Relaxed surfaces of NFCaSr (Pmmn)

Miller indices refer to the conventional cell with roughly a = 3.6 Å, b = 5.0 Å, c = 7.7 Å. A slab's termination, or an adsorbate's site, needn't be the most stable one. Unless it was free, the lattice is the bulk crystal's, which may come from another functional.

A (012) slab (8 Ca, 8 F, 8 N and 8 Sr atoms), relaxed in r2SCAN:
32
Lattice="3.7379 0 0 0 12.6046 0 0 0 27.4463" pbc="T T F"
Sr 0.934 11.481 8.005
Ca 2.803 8.201 8.131
N 2.803 10.383 9.075
N 0.934 7.406 9.264
F 0.934 0.534 9.625
F 2.803 3.797 9.648
Sr 2.803 6.042 10.404
Ca 0.934 9.364 10.576
Sr 0.934 2.677 10.77
Ca 2.803 12.166 11.018
F 0.934 4.998 11.938
N 2.803 1.632 12.267
F 2.803 7.914 12.275
N 0.934 11.05 12.305
Ca 0.934 0.714 13.496
Sr 2.803 10.069 13.652
Sr 0.934 6.656 13.794
Ca 2.803 3.407 13.951
N 2.803 5.675 15.141
N 0.934 2.488 15.179
F 0.934 8.812 15.171
F 2.803 11.727 15.509
Ca 0.934 4.559 16.428
Sr 2.803 1.443 16.676
Ca 2.803 7.361 16.87
Sr 0.934 10.683 17.042
F 0.934 0.324 17.798
F 2.803 3.586 17.821
N 2.803 9.319 18.183
N 0.934 6.342 18.371
Ca 0.934 8.524 19.315
Sr 2.803 5.244 19.441

A (011) slab (6 Ca, 6 F, 6 N and 6 Sr atoms), relaxed in r2SCAN:
24
Lattice="3.7379 0 0 0 9.4635 0 0 0 26.3458" pbc="T T F"
Ca 2.803 3.276 7.893
F 2.803 7.996 7.901
N 0.934 2.127 8.678
Sr 0.934 6.624 8.66
Sr 2.803 0.479 9.34
N 2.803 5.043 9.508
Ca 0.934 3.722 10.417
F 0.934 8.374 10.399
F 2.803 1.246 11.82
Ca 2.803 5.94 11.864
N 0.934 4.59 12.702
Sr 0.934 9.149 12.752
Sr 2.803 3.059 13.594
N 2.803 7.618 13.644
F 0.934 1.498 14.526
Ca 0.934 6.268 14.482
F 2.803 3.833 15.946
Ca 2.803 8.486 15.929
N 0.934 7.165 16.838
Sr 0.934 2.265 17.006
N 2.803 0.617 17.668
Sr 2.803 5.584 17.686
F 0.934 4.211 18.445
Ca 0.934 8.931 18.453
